Relaxed structures from a DFT study of an O vacancy near the interface of amorphous Al2O3 on β-Ga2O3(-201)

They can include metastable forms and reference structures, such as a clean host or a free molecule. Learned potentials proposed many of the starting structures, and made any amorphous part.

A periodic cell (Al96Ga120O323, charge +1, net moment 1 μB), relaxed in HSE06:
539
Lattice="10.9108 10.5813 0 -10.2616 10.5813 0 0 0 25.3893" pbc="T T T"
Al 0.453 9.948 0.027
Al 0.791 20.533 0.03
Ga -4.623 8.673 0.107
Ga 6 8.759 0.093
Ga 3.985 17.238 0.217
Ga -0.721 2.282 0.333
Ga -0.406 12.835 0.346
Ga -2.445 10.722 0.411
Ga 8.184 10.751 0.444
Ga 1.986 14.831 0.44
Ga 1.757 4.198 0.59
O 5.381 6.95 0.647
O -5.152 6.937 0.769
O 3.676 15.438 0.823
O -2.99 9.074 1.026
O 7.612 9.096 1.015
O 0.966 2.631 1.106
O 0.416 5.515 1.079
O 4.748 9.945 1.101
O -5.825 9.952 1.112
O 1.288 13.257 1.069
O 0.695 16.108 1.068
O -1.912 16.704 1.14
O -2.185 6.13 1.165
O -0.682 11.047 1.17
O 9.927 11.056 1.182
O 4.193 12.492 1.238
O -4.12 14.592 1.164
O 6.516 14.601 1.167
O 2.604 7.694 1.303
O -0.104 8.491 1.31
O -8.739 10.415 1.33
O 1.834 10.43 1.316
O -3.625 12.006 1.286
O 6.966 12.014 1.261
O -6.37 12.495 1.265
O 2.922 18.266 1.294
O 0.21 19.072 1.321
O -1.791 3.39 1.414
O -1.503 13.965 1.383
Ga -3.882 16.467 1.921
Ga -4.162 5.88 2.018
Ga 4.64 14.343 2.086
Ga 1.006 7.181 2.244
Ga -1.914 8.017 2.179
Ga -7.384 9.257 2.173
Ga 3.191 9.296 2.198
Ga 2.377 12.189 2.227
Ga -5.881 14.191 2.228
Ga 1.343 17.762 2.245
Ga -1.599 18.595 2.18
Ga -8.225 12.135 2.252
Ga -5.188 11.31 2.426
Ga 5.379 11.372 2.409
Ga -1.24 4.945 2.493
Ga -2.988 13.453 2.498
Ga 7.575 13.478 2.484
Ga -0.932 15.527 2.473
Ga 0.241 10.106 2.625
Ga 0.553 20.667 2.636
O 4.81 5.318 2.968
O 7.04 7.345 3.068
O -3.487 7.351 3.137
O 3.056 13.794 3.15
O 5.234 15.892 3.118
O 2.725 3.204 3.16
O -0.71 6.71 3.267
O -6.952 10.961 3.308
O 3.626 10.966 3.297
O 5.81 13.1 3.334
O -0.414 17.288 3.256
O -2.942 4.63 3.369
O 2.044 6.009 3.401
O -6.309 8.175 3.422
O 4.268 8.173 3.409
O 1.477 8.828 3.407
O -1.339 9.438 3.444
O 9.216 9.438 3.441
O -4.756 13.075 3.383
O -2.634 15.191 3.362
O 2.371 16.606 3.427
O 1.789 19.402 3.417
O 0.599 1.052 3.5
O -4.13 10.226 3.529
O 6.436 10.24 3.498
O 0.933 11.657 3.474
O 0.228 14.5 3.548
O -0.085 3.91 3.562
O -1.938 12.323 3.606
O 8.631 12.334 3.594
Ga 3.737 6.497 3.942
Ga -4.61 8.508 4.033
Ga 5.964 8.523 4.006
Ga 4.082 17.069 3.963
Ga 1.62 4.357 4.084
Ga 1.95 14.935 4.065
Ga -0.601 2.249 4.156
Ga -2.468 10.661 4.176
Ga 8.09 10.676 4.16
Ga -0.261 12.839 4.162
Ga -0.839 6.873 5.144
Ga -0.513 17.447 5.138
Ga -3.032 4.756 5.222
Ga -7.074 11.083 5.173
Ga 3.517 11.093 5.162
Ga 5.698 13.218 5.198
Ga -2.7 15.328 5.215
Ga 1.375 8.946 5.254
Ga -4.869 13.19 5.262
Ga 1.697 19.522 5.26
O -1.322 5.193 5.721
O 0.853 7.263 5.725
O -7.523 9.412 5.747
O 3.067 9.416 5.733
O -5.368 11.504 5.726
O 5.22 11.525 5.707
O 7.397 13.647 5.746
O -0.997 15.769 5.719
O 1.169 17.842 5.733
O 3.663 6.581 5.843
O -3.172 13.64 5.759
O 1.492 4.476 5.937
O -4.726 8.686 5.908
O 5.859 8.687 5.885
O -6.036 14.404 5.943
O 1.812 15.052 5.929
O -3.857 16.522 5.938
O 3.985 17.171 5.866
O -1.66 18.621 5.947
O -0.719 2.379 6.001
O -4.178 5.948 5.96
O -1.98 8.044 5.961
O 0.205 10.154 5.992
O -2.575 10.822 6.009
O 8.005 10.826 5.997
O -8.2 12.284 5.973
O 2.387 12.281 5.972
O -0.387 12.958 6.004
O 4.549 14.408 5.951
O 0.526 20.733 5.993
Ga 4.847 5.372 6.945
Ga 4.097 8.344 6.935
Ga 0.496 1.125 6.993
Ga 2.673 3.242 6.985
Ga -0.307 4.134 6.998
Ga 1.892 6.224 6.961
Ga -3.537 7.476 6.974
Ga 7.047 7.476 6.955
Ga -6.494 8.338 6.952
Ga -1.354 9.576 7.002
Ga 9.225 9.577 6.991
Ga -4.331 10.461 6.996
Ga 6.253 10.477 6.978
Ga 0.83 11.705 6.996
Ga -2.15 12.594 7.036
Ga 8.424 12.601 7.022
Ga 3.001 13.824 6.978
Ga 0.026 14.713 6.995
Ga 5.171 15.953 6.952
Ga 2.218 16.803 6.96
O 2.521 7.776 7.936
O 2.837 18.357 7.947
O 0.913 2.898 7.998
O -1.867 3.571 8.007
O 3.102 5.019 7.985
O 0.339 5.658 7.994
O -5.316 7.116 7.984
O 5.27 7.115 7.967
O -3.13 9.22 8.004
O 7.451 9.22 7.987
O -5.882 9.882 7.979
O 4.707 9.886 7.962
O -0.946 11.35 8.015
O 9.634 11.354 8.007
O -3.727 12.023 7.999
O 6.861 12.022 7.999
O 1.242 13.476 7.998
O -1.535 14.149 8.012
O 3.423 15.598 7.988
O 0.663 16.237 7.994
O -2.5 6.413 8.221
O -0.31 8.509 8.221
O -8.72 10.635 8.217
O 1.871 10.631 8.216
O -6.536 12.76 8.207
O 4.048 12.76 8.207
O -4.369 14.887 8.205
O 6.216 14.891 8.214
O -2.18 16.992 8.207
O 0.005 19.093 8.217
Ga -3.016 4.755 8.814
Ga -0.811 6.841 8.804
Ga 1.384 8.95 8.778
Ga -7.027 11.079 8.77
Ga 3.564 11.079 8.765
Ga -4.862 13.22 8.802
Ga 5.723 13.221 8.795
Ga -2.69 15.335 8.807
Ga -0.49 17.422 8.794
Ga 1.7 19.535 8.777
Ga 5.177 7.245 9.842
Ga 0.794 3.037 9.863
Ga 2.986 5.144 9.862
Ga -5.411 7.246 9.855
Ga -3.233 9.354 9.871
Ga 7.353 9.354 9.856
Ga -1.059 11.482 9.876
Ga 9.525 11.485 9.868
Ga 1.121 13.617 9.861
Ga 3.31 15.726 9.863
O 0.313 1.349 10.401
O 2.498 3.461 10.397
O 4.681 5.576 10.422
O -3.719 7.674 10.424
O 6.868 7.674 10.411
O -1.54 9.797 10.414
O 9.044 9.799 10.407
O 0.641 11.929 10.402
O 2.823 14.042 10.399
O 5.003 16.158 10.43
O -0.364 4.232 10.637
O -6.574 8.432 10.626
O 4.014 8.429 10.618
O 1.265 9.079 10.634
O -4.394 10.564 10.62
O 6.195 10.562 10.613
O -7.134 11.212 10.627
O 3.455 11.208 10.623
O -2.218 12.683 10.639
O 8.37 12.686 10.638
O -0.038 14.81 10.635
O 1.586 19.664 10.633
O -3.108 4.887 10.677
O 1.835 6.33 10.668
O -0.911 6.982 10.665
O -4.962 13.346 10.659
O 5.626 13.345 10.656
O -2.785 15.466 10.671
O 2.16 16.913 10.668
O -0.589 17.562 10.657
Ga -5.942 9.979 11.63
Ga 4.647 9.977 11.622
Ga -8.905 10.858 11.631
Ga 1.684 10.856 11.63
Ga 6.81 12.104 11.646
Ga -1.916 3.652 11.661
Ga 0.263 5.76 11.69
Ga -2.693 6.627 11.721
Ga 2.462 7.867 11.664
Ga -0.497 8.73 11.672
Ga -3.777 12.104 11.653
Ga -6.727 12.99 11.669
Ga 3.863 12.989 11.665
Ga -1.592 14.233 11.658
Ga -4.56 15.108 11.713
Ga 6.027 15.108 11.716
Ga 0.587 16.341 11.683
Ga -2.368 17.209 11.71
Ga 2.783 18.45 11.666
Ga -0.173 19.314 11.666
O 0.119 10.289 12.619
O -8.279 12.394 12.63
O 2.31 12.392 12.627
O 0.441 20.872 12.618
O -4.265 6.07 12.702
O -2.062 8.178 12.66
O -7.708 9.612 12.669
O 2.881 9.608 12.665
O -5.528 11.756 12.718
O 5.063 11.754 12.712
O -3.33 13.88 12.738
O 7.259 13.882 12.738
O -6.137 14.544 12.656
O 4.451 14.541 12.658
O -3.939 16.652 12.694
O -1.738 18.759 12.651
O -0.87 2.58 12.837
O -1.462 5.418 12.778
O 0.687 7.537 12.788
O -4.902 8.912 12.84
O 5.686 8.912 12.832
O -2.739 11.026 12.841
O 7.849 11.029 12.838
O -0.546 13.158 12.832
O -1.139 15.998 12.77
O 1.011 18.121 12.784
O 1.301 4.677 12.859
O 1.625 15.26 12.852
O 3.467 6.843 12.952
O 3.791 17.426 12.953
Ga 0.823 3 13.396
Ga -3.219 9.353 13.421
Ga 7.369 9.354 13.41
Ga -1.041 11.482 13.35
Ga 9.545 11.484 13.352
Ga 1.147 13.583 13.384
Ga 2.968 5.15 13.462
Ga -5.424 7.273 13.47
Ga 5.164 7.273 13.463
Ga 3.292 15.731 13.456
Al -7.786 9.738 14.438
Al 2.8 9.737 14.434
Al -5.588 11.796 14.524
Al 5.004 11.797 14.516
Al -3.367 13.963 14.537
Al 7.221 13.967 14.536
Al -1.435 5.497 14.602
Al 0.567 7.648 14.604
Al -1.111 16.079 14.594
Al 0.893 18.232 14.599
O -6.131 10.158 14.943
O 4.457 10.159 14.935
O -3.959 12.343 15.001
O 6.632 12.347 14.996
O -2.032 3.878 15.081
O 0.199 5.981 15.122
O 1.628 10.831 15.137
O -1.709 14.461 15.072
O 0.523 16.565 15.114
O 0.743 2.907 15.222
O 2.168 8.245 15.159
O 7.276 9.496 15.25
O -8.958 10.828 15.15
O -1.174 11.564 15.185
O 9.418 11.568 15.187
O 1.066 13.495 15.21
O -4.587 15.111 15.212
O 6.002 15.115 15.214
O 2.494 18.826 15.159
O 2.885 5.044 15.269
O -2.558 6.679 15.324
O -5.234 7.378 15.314
O 5.352 7.378 15.306
O -3.314 9.494 15.26
O 3.21 15.628 15.262
O -2.236 17.261 15.312
O -0.593 8.761 15.405
O -6.727 12.893 15.369
O 3.862 12.897 15.354
O -0.266 19.346 15.398
Al -4.139 6.073 15.919
Al -3.816 16.654 15.909
Al -8.399 12.293 16.013
Al 2.189 12.301 15.99
Al -2.945 11.261 16.114
Al 7.643 11.26 16.108
Al -6.193 14.483 16.112
Al 4.393 14.486 16.104
Al -0.931 2.735 16.215
Al -5.012 9.059 16.168
Al 5.575 9.061 16.158
Al -0.083 10.364 16.172
Al 10.505 10.362 16.177
Al -0.61 13.322 16.208
Al -2.118 8.301 16.431
Al 8.467 8.305 16.419
Al 1.699 15.754 16.447
Al 1.376 5.17 16.454
Al 2.344 8.329 16.962
O 5.979 10.718 17.047
Al 2.671 18.906 16.961
O 0.117 1.377 17.128
O -4.61 10.712 17.065
O 0.435 11.967 17.113
O -2.283 12.848 17.062
O 8.309 12.84 17.072
O -0.081 4.176 17.191
O 3.955 9.063 17.249
O -1.86 10.214 17.239
O 8.73 10.214 17.232
O 0.236 14.765 17.179
O -3.824 8.084 17.342
O 6.761 8.093 17.33
O -6.629 9.053 17.259
O 1.837 17.381 17.347
O 2.671 4.201 17.442
O -3.652 5.254 17.395
O 1.513 6.801 17.352
O 1.048 9.476 17.449
O 2.993 14.783 17.432
O -3.33 15.842 17.388
O 2.936 11.632 17.529
O 1.368 20.044 17.461
O -7.651 11.616 17.551
O -1.267 7.197 17.715
O -5.16 14.113 17.679
O 5.426 14.109 17.672
O -0.946 17.79 17.7
Al -6.161 10.724 17.917
Al 4.426 10.74 17.889
Al -3.28 13.997 18.08
Al 7.308 13.997 18.082
Al -9.177 11.012 18.289
Al 1.412 11.031 18.264
Al -2.053 16.544 18.348
Al -2.378 5.955 18.36
Al 3.822 4.13 18.739
Al 0.336 7.419 18.696
Al 4.147 14.718 18.728
Al 0.656 18.024 18.681
Al -2.47 11.127 18.817
Al 8.126 11.143 18.806
Al -0.357 4.116 18.92
Al -0.043 14.711 18.907
O -2.108 4.271 18.976
O -1.794 14.857 18.969
Al -3.951 8.279 19.113
Al 6.643 8.29 19.098
O -3.631 12.511 19.171
O 6.958 12.517 19.169
O 0.139 5.749 19.573
O 2.118 7.931 19.627
O 4.698 11.052 19.637
O 0.439 16.35 19.553
O 2.438 18.509 19.632
O 4.173 5.573 19.688
O -3.101 6.812 19.723
O -5.654 8.355 19.717
O 4.935 8.353 19.695
O -3.033 9.637 19.708
O 7.554 9.652 19.696
O -5.888 11.037 19.669
O 4.502 16.162 19.67
O -2.774 17.404 19.71
O 0.466 2.896 19.889
O -0.27 8.594 19.924
O 1.48 10.797 19.936
O -1.131 11.276 19.901
O 9.466 11.284 19.895
O 0.775 13.482 19.862
O 0.051 19.187 19.919
O -9.093 10.785 19.965
O -6.772 13.536 20.018
O 3.809 13.542 20.003
Al -6.971 7.195 20.118
Al 3.62 7.196 20.116
Al -5.039 12.657 20.284
Al 5.543 12.671 20.27
Al 1.946 3.076 20.843
Al 1.242 9.155 20.8
Al -6.168 9.726 20.797
Al 4.43 9.738 20.753
Al 2.257 13.671 20.812
Al 1.563 19.705 20.844
Al -0.064 1.291 20.907
Al -1.522 9.611 20.862
Al 9.064 9.622 20.852
Al 0.252 11.884 20.894
O -4.452 14.311 20.991
O 6.134 14.319 20.975
Al 0.328 5.807 21.322
Al 5.352 15.896 21.342
Al 0.652 16.419 21.298
Al 5.038 5.315 21.353
Al -2.597 6.496 21.394
Al -2.261 17.088 21.376
O 1.669 4.655 21.724
O 2.919 9.476 21.717
O 1.991 15.261 21.663
O -1.348 5.235 21.848
O -6.493 6.88 21.804
O 4.112 6.895 21.804
O -7.666 9.447 21.773
O -1.019 15.828 21.835
O -1.921 8.025 21.924
O 0.027 10.254 21.912
O -1.609 18.624 21.907
O 0.342 20.836 21.92
O 1.582 1.855 21.999
O 0.929 7.288 22.024
O 5.561 9.355 22.039
O -4.846 12.066 21.985
O 5.729 12.078 21.969
O 1.876 12.434 21.951
O 1.227 17.916 22.005
O -4.177 6.252 22.075
O 6.424 6.262 22.066
O -5.042 9.333 22.09
O -1.095 2.213 22.247
O -0.78 12.798 22.246
O -2.435 10.534 22.329
O 8.15 10.541 22.339
Al 6.486 10.676 22.737
O 4.309 4.437 22.797
Al -5.1 7.657 22.819
Al 5.515 7.694 22.766
Al -4.094 10.655 22.753
Al -4.646 13.725 22.771
Al 5.928 13.736 22.76
O 4.609 15.009 22.77
Al -1.702 3.736 22.905
Al -1.375 14.33 22.898
Al 2.668 4.761 23.203
Al -0.996 11.225 23.206
Al 9.597 11.23 23.215
Al 2.969 15.37 23.162
O -3.396 3.705 23.499
Al 3.062 9.514 23.486
O -3.068 14.29 23.508
Al -7.476 9.427 23.56
Al -1.631 18.91 23.647
Al 1.75 1.744 23.718
Al 0.983 7.383 23.738
Al -1.952 8.29 23.667
Al 2.024 12.354 23.673
Al 1.299 17.972 23.733
O -3.662 7.971 23.984
O 6.912 8.015 23.964
O 4.255 8.298 24.104
O -7.202 11.127 24.128
O 3.348 11.176 24.087
O 2.354 14.03 24.145
O 2.116 3.436 24.239
O -6.308 8.18 24.191
O 2.523 16.741 24.215
O -0.406 17.644 24.236
O 2.302 6.184 24.252
O -0.702 7.032 24.252
O 1.543 8.963 24.261
O 1.857 19.548 24.269
O 0.242 1.046 24.371
O -0.837 4.131 24.421
O -1.16 9.721 24.399
O 9.428 9.742 24.408
O 0.548 11.618 24.357
O -4.987 13.006 24.421
O 5.587 13.023 24.408
O -0.524 14.741 24.412
O -4.379 10.504 24.512
O 6.154 10.521 24.484
O -2.018 12.244 24.685
O 8.578 12.257 24.688
Al 4.792 11.587 25.13
Al -5.756 11.557 25.155
Al -3.433 13.464 25.155
Al 7.137 13.468 25.15
Al -0.987 5.643 25.308
Al -0.693 16.256 25.285
Ga 3.645 7.029 25.385
